Relaxed surfaces of Fe9O10 (P-1)

Miller indices refer to the conventional cell with roughly a = 5.4 Å, b = 6.1 Å, c = 6.9 Å, alpha = 103.3°, beta = 97.4°, gamma = 107.4°. A slab's termination, or an adsorbate's site, needn't be the most stable one. Unless it was free, the lattice is the bulk crystal's, which may come from another functional.

A (10-3) slab with O2H added as an adsorbate (Fe36HO42, net moment 23 μB), relaxed in r2SCAN+U with the first 19 atoms held:
79
Lattice="6.1003 0 0 -0.2647 15.0942 0 0 0 20.9468" pbc="T T F"
O 1.599 4.383 5.794
Fe 2.995 2.847 5.947
Fe 5.812 8.969 5.911
O 1.186 10.39 5.896
Fe 0.047 0.056 5.955
O 1.273 1.61 5.978
O 4.707 4.578 5.954
Fe -0.01 5.99 6.015
O 1.315 7.409 5.96
O 4.269 7.653 6.049
Fe 2.729 9.031 5.979
Fe 2.973 12.218 6.011
O 4.691 13.503 6.035
O 4.661 1.74 6.083
Fe 2.925 5.903 6.057
O 4.366 10.721 6.056
Fe -0.111 11.985 6.148
O 1.325 13.284 6.064
Fe 0.056 3.142 6.204
O -0.133 8.975 8.043
Fe 4.338 13.63 8.049
Fe 4.572 1.454 8.063
Fe 1.597 1.618 8.143
O 3.19 2.907 8.141
Fe 4.469 4.526 8.137
O 2.9 9.005 8.125
O -0.186 12.014 8.104
Fe 1.372 13.659 8.078
O 0.039 0.122 8.216
O 5.996 2.944 8.153
O 5.776 6.138 8.196
O 3.008 6.182 8.183
Fe 1.351 7.439 8.159
Fe 4.452 7.673 8.248
Fe 1.302 10.465 8.175
Fe 4.398 10.485 8.212
O 2.77 11.995 8.204
O 3.15 0.09 8.335
O 4.346 13.479 10.107
Fe 2.992 5.977 10.207
O 4.364 7.473 10.245
O 1.352 13.551 10.217
Fe 3.05 3.007 10.35
Fe 0.05 3.172 10.261
O 4.49 4.599 10.297
Fe -0.013 6.082 10.258
O 1.623 7.429 10.313
Fe 2.849 9.059 10.317
O 4.191 10.64 10.253
O 1.349 10.694 10.292
Fe 5.844 12.068 10.3
Fe 2.85 12.162 10.328
Fe 5.823 15.084 10.304
O 1.528 1.583 10.374
O 4.614 1.631 10.351
O 1.626 4.529 10.378
Fe 2.852 15.089 10.39
Fe 1.259 10.488 12.238
O 0.035 0.242 12.273
O 2.756 11.872 12.32
O 2.856 0.118 12.426
Fe 1.439 1.646 12.403
O 0.184 3.254 12.441
O 3.179 5.943 12.422
O 0.01 6.171 12.356
Fe 1.284 7.649 12.437
Fe 4.481 7.697 12.353
O 0.03 12.004 12.444
O 3.139 2.82 12.549
Fe 4.679 4.523 12.461
Fe 1.647 4.652 12.514
O 2.689 9.043 12.493
Fe 4.414 10.752 12.462
Fe 1.254 13.58 12.458
O 5.813 9.212 12.647
Fe 4.474 1.263 12.656
O 5.103 1.547 14.446
O 0.444 1.385 14.543
H 0.633 2.067 15.199

A (10-3) slab with O2H added as an adsorbate (Fe36HO42, net moment 23 μB), relaxed in r2SCAN+U with the first 19 atoms held:
79
Lattice="6.1003 0 0 -0.2647 15.0942 0 0 0 20.9468" pbc="T T F"
O 1.599 4.383 5.794
Fe 2.995 2.847 5.947
Fe 5.812 8.969 5.911
O 1.186 10.39 5.896
Fe 0.047 0.056 5.955
O 1.273 1.61 5.978
O 4.707 4.578 5.954
Fe -0.01 5.99 6.015
O 1.315 7.409 5.96
O 4.269 7.653 6.049
Fe 2.729 9.031 5.979
Fe 2.973 12.218 6.011
O 4.691 13.503 6.035
O 4.661 1.74 6.083
Fe 2.925 5.903 6.057
O 4.366 10.721 6.056
Fe -0.111 11.985 6.148
O 1.325 13.284 6.064
Fe 0.056 3.142 6.204
Fe 4.573 1.446 8.046
O -0.134 8.974 8.042
O 3.196 2.902 8.141
Fe 4.472 4.525 8.138
O 2.9 9.004 8.124
O -0.188 12.014 8.104
Fe 4.335 13.627 8.05
Fe 1.37 13.656 8.081
O 0.033 0.123 8.219
Fe 1.596 1.616 8.152
O 5.994 2.936 8.154
O 5.776 6.136 8.194
O 3.007 6.179 8.182
Fe 1.351 7.439 8.159
Fe 4.45 7.672 8.248
Fe 1.302 10.465 8.177
Fe 4.397 10.484 8.215
O 2.769 11.994 8.203
O 3.15 0.094 8.334
O 4.344 13.48 10.106
Fe 2.989 5.977 10.211
O 4.362 7.47 10.243
O 1.351 13.549 10.213
Fe 3.05 3.007 10.346
Fe 0.05 3.173 10.261
O 4.489 4.598 10.293
Fe -0.018 6.081 10.259
O 1.62 7.428 10.309
Fe 2.849 9.058 10.317
O 4.191 10.64 10.252
O 1.349 10.691 10.292
Fe 5.843 12.067 10.302
Fe 2.849 12.161 10.335
Fe 5.823 15.083 10.311
O 1.526 1.585 10.373
O 4.612 1.633 10.402
O 1.622 4.529 10.372
Fe 2.848 15.088 10.392
Fe 1.257 10.484 12.239
O 0.053 0.23 12.276
O 2.756 11.871 12.321
O 2.86 0.119 12.423
Fe 1.444 1.64 12.411
O 0.179 3.256 12.44
O 3.174 5.939 12.414
O 0.007 6.17 12.353
Fe 1.287 7.643 12.436
Fe 4.484 7.7 12.352
O 0.029 12.001 12.443
Fe 4.671 4.515 12.461
Fe 1.642 4.646 12.508
O 2.69 9.04 12.492
Fe 4.414 10.756 12.466
Fe 1.252 13.58 12.46
Fe 4.483 1.266 12.634
O 3.124 2.827 12.557
O 5.816 9.213 12.643
O 5.109 1.556 14.429
O 0.454 1.434 14.54
H 0.633 2.173 15.134

A (10-3) slab with O2H added as an adsorbate (Fe36HO42, net moment 25 μB), relaxed in r2SCAN+U with the first 19 atoms held:
79
Lattice="6.1003 0 0 -0.2647 15.0942 0 0 0 20.9468" pbc="T T F"
O 1.599 4.383 5.794
Fe 2.995 2.847 5.947
Fe 5.812 8.969 5.911
O 1.186 10.39 5.896
Fe 0.047 0.056 5.955
O 1.273 1.61 5.978
O 4.707 4.578 5.954
Fe -0.01 5.99 6.015
O 1.315 7.409 5.96
O 4.269 7.653 6.049
Fe 2.729 9.031 5.979
Fe 2.973 12.218 6.011
O 4.691 13.503 6.035
O 4.661 1.74 6.083
Fe 2.925 5.903 6.057
O 4.366 10.721 6.056
Fe -0.111 11.985 6.148
O 1.325 13.284 6.064
Fe 0.056 3.142 6.204
O -0.128 8.979 8.04
Fe 4.554 1.425 8.058
Fe 1.598 1.599 8.133
O 3.171 2.903 8.114
Fe 4.463 4.52 8.13
O 2.906 9.007 8.131
O -0.196 12.036 8.123
Fe 4.334 13.632 8.055
Fe 1.357 13.65 8.078
O 0.051 0.108 8.22
O 5.997 2.953 8.176
O 5.78 6.134 8.17
O 3.022 6.186 8.178
Fe 1.359 7.429 8.162
Fe 4.466 7.663 8.243
Fe 1.3 10.464 8.178
Fe 4.4 10.487 8.207
O 2.772 11.997 8.208
O 3.121 0.046 8.325
O 4.283 13.553 10.146
O 4.529 1.483 10.152
Fe 0.089 3.112 10.191
Fe 3.03 5.975 10.213
O 4.391 7.477 10.239
O 4.214 10.665 10.249
O 1.431 13.614 10.227
O 1.63 1.478 10.345
Fe 3.092 3.026 10.347
O 1.698 4.542 10.341
O 4.562 4.595 10.277
Fe 0.024 6.079 10.259
O 1.636 7.422 10.314
Fe 2.869 9.045 10.315
O 1.344 10.713 10.286
Fe 2.843 12.119 10.348
Fe 5.835 12.107 10.315
Fe 3.138 0.042 10.397
Fe 6.087 0.002 10.386
Fe 1.249 10.461 12.238
O 0.143 0.173 12.327
O 0.19 3.21 12.255
O 2.751 11.838 12.326
O 2.904 0.074 12.364
O 3.219 5.935 12.406
O 0.059 6.143 12.384
Fe 4.543 7.652 12.355
O 0.019 11.983 12.417
Fe 1.481 1.607 12.466
Fe 4.684 4.467 12.452
Fe 1.674 4.603 12.469
Fe 1.355 7.598 12.458
O 2.713 9.036 12.479
Fe 4.407 10.711 12.478
Fe 1.231 13.582 12.483
O 3.111 2.847 12.563
O 5.832 9.196 12.644
Fe 4.496 1.211 12.996
O 0.81 1.576 14.496
O 5.437 1.619 14.655
H 1.069 2.297 15.083
